Relaxed structures: Mg on BP(110)

The contact is strained to fit the semiconductor's face, in one or more orientations, and the learned potential PET-MAD chose the terminations. DFT then relaxed each cell, with the semiconductor's middle held.

A periodic cell with two interfaces (B48Mg36P48), relaxed in r2SCAN:
132
Lattice="-6.4092 0 0 -3.2046 -9.064 0 -1.6999 -0.2082 33.6435" pbc="T T T"
B -8.012 -6.798 0.801
B -4.807 -6.798 0.801
P -6.409 -5.665 0.801
P -3.205 -5.665 0.801
B -4.807 -2.266 0.801
B -1.602 -2.266 0.801
P -6.409 -1.133 0.801
P -3.205 -1.133 0.801
B -9.614 -9.064 2.403
B -6.409 -9.064 2.403
P -8.011 -7.931 2.403
P -4.807 -7.931 2.403
B -6.409 -4.532 2.403
B -3.205 -4.532 2.403
P -4.807 -3.399 2.403
P -1.602 -3.399 2.403
B -8.012 -6.798 4.006
B -4.807 -6.798 4.006
P -6.409 -5.665 4.006
P -3.205 -5.665 4.006
B -4.807 -2.266 4.006
B -1.602 -2.266 4.006
P -6.409 -1.133 4.006
P -3.205 -1.133 4.006
B -9.614 -9.06 5.619
B -6.408 -9.06 5.62
P -8.011 -7.925 5.622
P -4.806 -7.924 5.622
B -6.408 -4.534 5.612
B -3.203 -4.533 5.612
P -4.806 -3.401 5.601
P -1.601 -3.4 5.602
B -8.009 -6.781 7.224
B -4.804 -6.78 7.225
P -6.408 -5.65 7.242
P -3.202 -5.649 7.242
B -4.805 -2.265 7.186
B -1.601 -2.263 7.187
P -6.408 -1.139 7.228
P -3.205 -1.138 7.229
B -9.613 -9.083 8.819
B -6.408 -9.083 8.82
P -8.012 -7.962 8.828
P -4.808 -7.961 8.829
B -6.409 -4.52 8.843
B -3.204 -4.521 8.843
P -8.008 -3.377 8.803
P -4.803 -3.377 8.804
Mg -8.025 -5.614 10.332
Mg -4.82 -5.614 10.332
Mg -6.372 -2.035 10.402
Mg -3.168 -2.035 10.402
Mg -9.665 -8.289 11.042
Mg -6.46 -8.289 11.042
Mg -6.606 -4.069 13.123
Mg -3.401 -4.07 13.121
Mg -4.689 -1.075 13.098
Mg -1.485 -1.074 13.098
Mg -8.163 -6.884 13.232
Mg -4.958 -6.883 13.232
Mg -9.755 -8.391 15.456
Mg -6.55 -8.393 15.455
Mg -5.744 -2.362 15.523
Mg -2.539 -2.365 15.522
Mg -8.08 -5.382 15.829
Mg -4.876 -5.38 15.828
Mg -6.725 -3.631 17.992
Mg -3.521 -3.63 17.993
Mg -4.869 -0.719 18.007
Mg -1.665 -0.719 18.006
Mg -9.674 -6.821 18.279
Mg -6.47 -6.822 18.278
Mg -8.167 -4.87 20.31
Mg -4.962 -4.87 20.31
Mg -8.075 -8.188 20.628
Mg -4.871 -8.188 20.628
Mg -6.471 -1.987 20.615
Mg -3.266 -1.987 20.616
Mg -6.517 -6.207 22.586
Mg -3.312 -6.207 22.586
Mg -9.699 -9.024 23.29
Mg -6.494 -9.024 23.29
Mg -8.106 -3.561 23.289
Mg -4.901 -3.561 23.288
B -9.706 -7.019 24.819
B -6.501 -7.019 24.819
P -8.104 -5.898 24.812
P -4.899 -5.898 24.812
B -6.501 -2.468 24.8
B -3.297 -2.468 24.8
P -4.9 -1.327 24.845
P -1.695 -1.327 24.845
P -9.708 -8.139 26.413
P -6.503 -8.139 26.413
B -8.105 -4.726 26.419
B -4.9 -4.726 26.419
P -6.503 -3.596 26.401
P -3.299 -3.596 26.402
B -4.901 -0.203 26.457
B -1.696 -0.204 26.458
B -9.71 -7.001 28.025
B -6.505 -7 28.026
P -8.108 -5.866 28.023
P -4.903 -5.866 28.023
B -6.505 -2.476 28.03
B -3.301 -2.475 28.031
P -8.107 -1.342 28.041
P -4.903 -1.342 28.041
P -9.711 -8.139 29.638
P -6.507 -8.139 29.638
B -8.109 -4.74 29.638
B -4.905 -4.74 29.638
P -6.507 -3.607 29.638
P -3.302 -3.607 29.638
B -4.905 -0.208 29.638
B -1.7 -0.208 29.638
B -9.711 -7.006 31.24
B -6.507 -7.006 31.24
P -8.109 -5.873 31.24
P -4.905 -5.873 31.24
B -6.507 -2.474 31.24
B -3.302 -2.474 31.24
P -8.109 -1.341 31.24
P -4.905 -1.341 31.24
P -9.711 -8.139 32.842
P -6.507 -8.139 32.842
B -8.109 -4.74 32.842
B -4.905 -4.74 32.842
P -6.507 -3.607 32.842
P -3.302 -3.607 32.842
B -4.905 -0.208 32.842
B -1.7 -0.208 32.842
